Relaxed structures: amorphous B37Na25Si22Ge16 oxide

A learned potential made each cell by melting and quenching, and DFT then relaxed it at 0 K.

A cell of the glass, with its volume free (B15Ge7Na11O60Si9), relaxed in r2SCAN+rVV10:
102
Lattice="11.0076 0 0 0 11.0076 0 0 0 11.0076" pbc="T T T"
B 1.639 2.095 0.291
O 4.048 9.805 0.339
O 6.394 1.622 0.362
O 8.691 9.716 0.664
O 8.575 4.924 0.753
B 3.943 3.085 0.9
O 2.901 2.271 1.027
Na 3.105 6.222 0.961
Na 6.326 10.338 0.951
O 0.69 1.549 1.276
Si 8.761 3.373 1.288
O 5.453 7.224 1.278
B 6.25 2.54 1.417
Na 2.442 10.958 1.433
O 5.012 2.918 1.796
O 10.913 7.976 1.783
O 7.359 3.019 2.056
Ge 9.475 8.967 2.055
O 9.949 3.172 2.325
Na 4.495 8.811 2.537
O 3.042 4.697 2.6
Na 7.036 5.971 2.649
O 8.164 7.963 2.633
Si 0.249 2.221 2.668
O 2.694 7.619 2.736
Ge 1.19 8.305 2.973
B 1.857 4.466 3.114
O 9.805 10.282 3.093
O 6.42 9.94 3.219
O 1.366 3.185 3.319
O 1.209 10.029 3.271
O 0.998 5.486 3.583
O 0.042 1.111 3.801
Si 7.185 8.584 3.825
B 10.97 10.685 3.831
Na 3.825 2.642 3.861
Na 4.168 6.052 4.018
O 5.875 1.194 4.084
O 6.123 7.454 4.196
O 4.333 10.317 4.331
B 5.74 10.716 4.304
O 9.496 5.562 4.558
O 0.318 7.649 4.6
Si 0.06 5.975 4.77
O 7.626 3.411 4.883
O 8.227 9.113 4.962
Ge 7.095 1.75 5.211
O 8.381 0.598 5.3
O 2.996 1.044 5.336
O 10.949 10.34 5.32
B 3.618 10.914 5.376
O 4.545 4.248 5.503
O 6.331 10.369 5.616
Ge 8.778 4.416 5.718
B 7.821 10.308 5.704
Na 0.802 1.433 5.922
Ge 0.146 8.802 6.032
Na 5.181 8.321 6.093
O 0.494 5.651 6.286
O 10.034 3.51 6.484
B 5.194 4.692 6.538
O 3.716 10.153 6.641
O 5.655 6.026 6.685
Na 3.613 2.571 6.826
O 1.652 3.291 6.793
O 6.334 1.861 6.861
O 7.96 5.367 6.935
O 9.913 7.983 6.916
B 6.963 6.306 6.955
O 1.602 8.646 7.009
Si 0.434 4.199 7.101
O 8.171 10.063 7.123
O 7.235 7.605 7.291
Si 8.535 8.556 7.547
O 5.513 3.932 7.721
Si 2.521 9.816 7.695
B 6.307 2.835 7.825
O 1.524 0.083 7.929
Na 6.105 10.692 7.878
O 0.221 4.424 8.723
O 0.023 2.065 8.916
O 6.991 2.631 8.995
O 3.222 9.384 9.083
O 8.746 8.627 9.158
Si 0.78 0.675 9.259
B 0.471 3.288 9.464
O 7.844 0.267 9.68
O 5.448 8.765 9.696
O 10.726 10.547 9.746
O 4.789 6.003 9.917
Ge 9.096 10.069 10.023
B 4.177 9.363 10.119
Si 7.561 1.77 10.213
O 1.904 0.99 10.352
O 7.48 6.607 10.449
B 5.104 4.81 10.502
O 1.144 3.305 10.642
Ge 5.828 7.298 10.626
O 4.085 3.971 10.848
O 8.837 2.441 10.95
O 6.408 4.508 10.914
B 7.518 5.358 10.978

A cell of the glass, with its volume free (B14Ge7Na10O58Si9), relaxed in r2SCAN+rVV10:
98
Lattice="10.9685 0 0 0 10.9685 0 0 0 10.9685" pbc="T T T"
Na 9.304 6.314 0.131
O 8.193 9.347 0.244
Si 3.874 5.48 0.265
O 7.201 7.123 0.264
Si 2.699 8.475 0.406
O 3.296 6.973 0.527
O 5.799 9.02 0.589
O 0.984 2.853 0.741
O 3.723 1.758 0.843
O 0.42 5.646 0.76
B 7.172 8.549 0.886
O 1.202 8.546 0.977
O 9.603 0.923 1.097
O 3.603 9.475 1.313
B 4.96 9.425 1.567
Ge 2.175 1.984 1.671
O 4.067 4.778 1.713
Na 8.71 3.051 1.793
B 0.357 8.361 2.019
B 0.801 5.977 2.055
Ge 10.642 0.154 2.179
O 1.419 0.532 2.22
O 7.383 8.466 2.314
Na 7.811 0.045 2.537
O 10.58 9.373 2.504
Na 6.936 6.183 2.572
O 0.255 7.111 2.602
O 1.668 5.203 2.739
Na 4.88 1.195 2.836
O 5.423 9.83 2.799
Si 3.105 4.497 2.997
O 2.811 2.879 3.063
O 6.964 2.068 3.24
O 8.63 4.823 3.293
B 6.493 8.91 3.383
O 9.899 0.583 3.744
O 5.798 7.713 3.957
O 3.901 5.064 4.244
B 6.542 2.423 4.442
O 7.144 9.714 4.41
Ge 8.521 4.337 4.908
O 5.309 1.922 4.951
Si 10.2 10.847 5.166
O 7.139 3.307 5.349
B 3.588 6.008 5.256
B 5.738 7.395 5.282
O 0.862 10.702 5.335
O 9.604 9.366 5.429
O 9.964 3.575 5.63
O 2.396 6.307 5.68
O 4.788 6.562 5.798
Na 0.89 7.95 5.824
Na 5.39 10.579 5.916
O 3.311 0.997 5.988
O 8.042 5.646 6.032
Ge 7.906 9.13 5.95
O 6.619 7.899 6.224
O 9.656 0.941 6.269
Si 4.409 2.203 6.319
Ge 1.704 0.69 6.535
Si 10.201 2.39 6.701
O 3.879 3.617 6.695
O 0.868 2.205 6.88
Na 5.767 4.793 6.874
O 7.44 10.454 6.991
Na 1.967 4.686 7.237
O 8.86 7.805 7.413
O 5.345 1.545 7.497
Si 8.301 6.271 7.495
O 0.284 7.973 7.908
O 1.814 10.546 7.862
O 9.529 2.76 8.14
O 9.457 5.418 8.247
B 10.064 8.031 8.344
O 4.412 9.902 8.276
O 6.99 6.04 8.442
B 7.455 10.401 8.442
B 5.767 1.326 8.771
B 5.339 8.97 8.757
O 6.65 9.217 8.855
O 6.906 0.662 9.038
Si 2.945 10.219 8.951
O 8.783 10.208 9.033
Si 9.778 4.077 9.098
O 0.467 4.186 9.195
O 4.9 7.733 9.156
O 9.579 8.11 9.692
Ge 6.19 6.754 9.844
O 3.044 0.579 9.885
O 5.079 1.825 9.885
O 2.549 8.969 9.858
Na 8.911 1.319 10.007
B 8.818 9.226 10.009
O 2.791 4.627 10.376
B 3.958 1.387 10.492
O 9.144 3.947 10.533
O 5.266 5.39 10.451
Ge 1.129 4.324 10.784

A cell of the glass, with its volume free (B16Ge6Na10O59Si9), relaxed in r2SCAN+rVV10:
100
Lattice="11.1654 0 0 0 11.1654 0 0 0 11.1654" pbc="T T T"
O 2.51 4.303 0.029
O 8.187 5.622 0.404
Na 8.763 7.846 0.643
O 4.331 2.484 0.688
O 5.281 9.871 0.681
Na 1.847 0.329 0.877
Ge 6.513 5.747 0.86
O 0.742 7.988 1.066
O 3.12 8.767 1.136
Si 2.989 3.297 1.251
B 0.009 9.121 1.577
O 9.899 9.385 1.638
O 1.834 2.357 1.729
O 6.678 7.305 1.742
B 4.205 9.552 1.657
Na 5.958 0.778 1.769
B 1.879 8.606 1.844
O 6.124 4.602 2.147
O 1.103 9.849 2.124
O 3.756 10.926 2.067
O 3.47 4.387 2.369
O 7.843 1.086 2.896
O 4.866 8.99 2.866
Si 5.803 7.698 3.04
Si 4.826 4.884 3.084
O 2.065 7.785 3.097
Na 0.512 3.418 3.227
B 3.591 0.338 3.257
O 4.257 1.544 3.448
O 4.773 6.461 3.431
Na 9.403 10.611 3.56
O 0.757 5.787 3.769
B 1.151 7.127 3.811
B 7.873 1.946 3.866
O 8.985 2.817 4.12
O 6.786 7.878 4.317
O 2.891 10.949 4.305
O 4.884 3.973 4.437
Si 3.998 2.646 4.595
O 2.362 3.018 4.697
O 6.75 2.108 4.758
Na 3.576 8.419 4.78
O 0.415 10.044 4.904
O 0.566 7.639 4.988
B 9.367 3.409 5.284
O 10.599 4.039 5.292
Ge 11.125 5.752 5.415
Si 1.74 10.756 5.413
O 9.697 8.782 5.525
B 11.126 8.879 5.615
O 9.323 0.547 5.742
O 9.538 6.395 5.922
Si 6.386 7.676 5.905
B 9.058 7.692 5.982
O 3.929 1.951 6.115
O 6.078 6.065 6.076
O 1.396 0.978 6.189
Si 2.286 2.309 6.188
Ge 7.001 2.591 6.403
O 8.587 3.416 6.441
O 5.226 8.622 6.372
O 2.482 9.777 6.518
O 1.125 5.765 6.728
O 7.856 7.855 6.659
B 9.113 0.195 6.907
O 3.719 5.195 6.923
O 0.367 8.83 7.037
Na 4.781 10.74 7.005
Si 5.321 5.231 7.247
O 6.718 1.082 7.274
O 1.851 3.307 7.337
O 5.989 3.736 7.257
B 1.66 9.018 7.381
Si 2.229 4.896 7.484
Na 8.359 5.484 7.661
O 8.861 11.039 8.134
O 2.214 8.488 8.5
O 5.739 5.892 8.643
Na 8.496 8.669 8.751
Ge 7.247 0.708 8.944
B 3.512 8.453 8.989
O 2.146 5.137 9.086
O 4.241 9.626 9.121
O 3.902 3.557 9.35
O 3.931 7.262 9.467
O 8.227 2.034 9.568
O 8.686 4.323 9.644
O 9.07 6.682 9.605
O 5.575 1.161 9.67
B 5.279 6.721 9.747
O 7.073 10.264 9.662
B 7.842 3.291 9.938
B 2.882 4.309 9.898
O 6.26 7.799 9.974
B 8.67 5.612 10.237
Ge 5.635 9.412 10.231
Ge 5.119 2.704 10.301
O 6.632 3.58 10.555
O 5.142 5.894 10.972
Na 2.151 6.782 10.963

A cell of the glass, with its volume free (B15Ge7Na11O60Si9), relaxed in r2SCAN+rVV10:
102
Lattice="11.0383 0 0 0 11.0383 0 0 0 11.0383" pbc="T T T"
O 4.111 4.195 0.013
O 6.379 3.444 0.151
O 2.813 0.53 0.333
Ge 4.054 10.346 0.261
O 8.278 4.899 0.397
Si 3.052 7.553 0.463
O 5.701 10.559 0.52
O 6.441 7.196 0.728
O 9.387 7.494 0.71
O 1.649 4.654 0.801
O 9.284 10.411 0.865
B 7.255 4.146 1.111
O 3.343 8.965 1.161
Si 3.218 4.748 1.254
B 2.625 1.338 1.506
O 3.535 6.364 1.458
O 1.458 1.849 1.788
Na 10.261 2.406 1.795
O 6.416 5.07 1.915
B 6.388 6.401 1.881
O 7.887 3.159 1.975
B 9.695 7.585 2.147
B 9.693 10.221 2.14
O 3.823 1.523 2.236
O 10.915 6.81 2.404
O 9.886 8.962 2.647
O 3.511 4.108 2.669
Na 5.787 0.207 2.819
O 8.531 6.987 2.813
O 9.853 0.27 3.014
O 6.223 7.129 3.067
Na 4.086 7.885 3.225
Si 3.923 2.692 3.401
Ge 7.241 2.929 3.574
B 0.367 6.536 3.625
B 7.51 7.391 3.562
O 5.52 2.849 3.756
O 4.104 10.097 3.797
O 1.704 6.915 3.911
O 7.642 1.248 4.032
B 2.882 10.304 4.035
Na 1.149 1.59 4.161
O 1.644 10.399 4.238
Si 9.165 0.714 4.457
O 8.042 4.098 4.631
O 10.648 5.968 4.617
O 3.095 2.498 4.713
O 9.993 2.143 4.776
O 7.624 8.024 4.761
Na 10.787 9.239 4.847
B 2.006 7.387 5.176
O 3.32 7.781 5.354
O 9.302 10.709 5.613
Ge 9.17 3.361 5.797
Na 4.159 4.169 5.803
O 1.075 7.503 6.147
Si 6.775 7.815 6.113
O 6.132 6.284 6.178
O 5.554 8.856 6.193
Ge 0.123 5.892 6.341
Si 3.979 8.677 6.544
O 10.339 4.29 6.636
O 1.711 5.012 6.623
O 6.225 3.945 6.698
B 6.746 5.184 6.756
O 3.274 10.117 6.756
O 8.185 2.516 6.987
O 7.865 7.974 7.305
B 6.879 2.873 7.434
O 7.92 5.359 7.454
O 10.198 6.716 7.649
O 3.594 3.616 7.923
O 3.817 7.889 7.943
Na 9.733 10.854 7.87
Si 2.08 4.32 8.022
Si 8.638 6.718 7.975
B 2.966 2.415 8.287
Ge 2.636 10.69 8.295
O 3.516 1.204 8.449
O 6.357 2.32 8.478
O 1.596 2.77 8.475
O 1.013 10.707 8.676
B 4.369 8.358 9.137
O 1.889 5.418 9.158
O 5.861 8.321 9.184
Na 6.271 0.304 9.28
O 3.814 9.739 9.51
O 8.203 6.79 9.594
O 5.785 5.192 9.664
Na 8.198 2.64 9.806
O 8.419 10.947 9.768
Ge 6.011 6.839 10.108
O 4.085 7.372 10.233
Na 0.874 1.34 10.341
O 10.416 5.504 10.278
B 5.423 4.211 10.626
Ge 1.032 5.754 10.622
B 9.179 0.34 10.801
O 9.811 1.519 10.886
Si 9.075 6.167 10.916
O 1.531 7.389 11.005
Na 7.633 9.209 11.012

A cell of the glass, with its volume free (B16Ge7Na10O61Si9), relaxed in r2SCAN+rVV10:
103
Lattice="11.0038 0 0 0 11.0038 0 0 0 11.0038" pbc="T T T"
O 10.672 1.147 0.052
Si 3.591 10.771 0.201
B 1.917 6.926 0.269
O 9.6 9.966 0.338
B 9.846 4.105 0.428
O 2.246 5.548 0.431
B 9.684 0.297 0.534
O 4.996 0.491 0.545
Na 5.244 6.792 0.47
O 8.665 3.566 0.825
O 2.791 7.789 0.838
Na 7.069 9.407 0.975
O 6.464 2.204 1.07
O 0.967 9.442 1.114
Na 4.281 2.95 1.165
O 8.753 0.911 1.355
O 10.694 4.498 1.432
Si 7.981 2.322 1.562
O 2.144 2.895 1.63
Ge 1.439 4.517 1.563
B 2.242 8.901 1.614
O 3.225 10.009 1.594
O 6.336 7.391 2.291
Na 0.396 0.023 2.753
O 2.107 8.369 3.002
Na 4.484 0.127 3.105
B 2.005 2.918 3.113
O 7.967 2.725 3.158
O 1.719 4.423 3.315
B 6.04 8.188 3.282
O 6.235 9.589 3.288
O 0.908 2.099 3.647
O 8.748 10.06 3.693
O 6.463 1.028 3.866
B 6.87 2.319 3.895
O 3.191 2.43 3.888
Na 10.145 3.587 3.894
O 10.819 9.121 3.944
B 9.463 8.991 4.112
Si 1.106 8.177 4.219
O 6.104 3.312 4.487
O 5.469 7.69 4.516
Ge 7.256 10.568 4.535
O 1.948 10.885 4.522
Na 6.855 5.745 4.599
O 0.552 6.701 4.627
O 8.901 7.864 4.646
Ge 2.052 1.606 5.039
O 9.097 5.114 5.093
B 2.66 9.859 5.08
O 4.017 9.879 5.111
B 5.128 3.007 5.419
Na 2.137 5.114 5.401
Ge 9.9 6.557 5.374
O 1.955 8.743 5.534
Si 5.165 8.813 5.646
O 8.267 0.581 5.709
O 4.308 4.025 5.87
O 5.132 1.8 6.023
O 6.461 9.754 5.952
O 1.225 2.813 6.165
O 2.952 1.005 6.555
O 10.593 0.885 6.894
B 4.202 1.303 6.913
O 6.124 5.993 6.868
Si 9.16 0.118 6.952
O 10.292 7.077 7.031
O 9.453 9.533 7.025
O 4.626 8.249 7.061
B 4.086 4.333 7.198
Si 0.291 2.267 7.378
O 3.485 5.556 7.42
O 10.165 3.392 7.646
O 7.857 7.642 7.95
Si 9.417 8.15 7.897
Ge 4.702 6.715 8.032
Na 2.223 8.897 8.038
Si 7.158 6.171 8.113
O 4.631 1.163 8.23
O 4.374 3.54 8.252
O 8.293 5.072 8.348
O 8.373 0.414 8.358
Na 6.54 9.818 8.51
O 1.091 1.971 8.758
Si 9.171 3.83 8.832
B 4.736 2.372 8.89
B 7.809 1.312 9.229
O 8.149 2.631 9.227
O 5.987 6.19 9.264
O 3.713 7.539 9.29
O 9.857 8.297 9.412
O 0.748 10.117 9.4
B 4.357 8.657 9.883
O 3.515 9.783 9.912
Ge 1.029 0.74 9.992
O 6.905 0.775 10.098
O 10.1 4.258 10.106
O 5.172 2.468 10.153
O 5.603 8.727 10.305
Ge 0.02 8.957 10.633
O 0.759 7.272 10.656
O 2.531 0.95 10.827
B 5.907 1.45 10.927
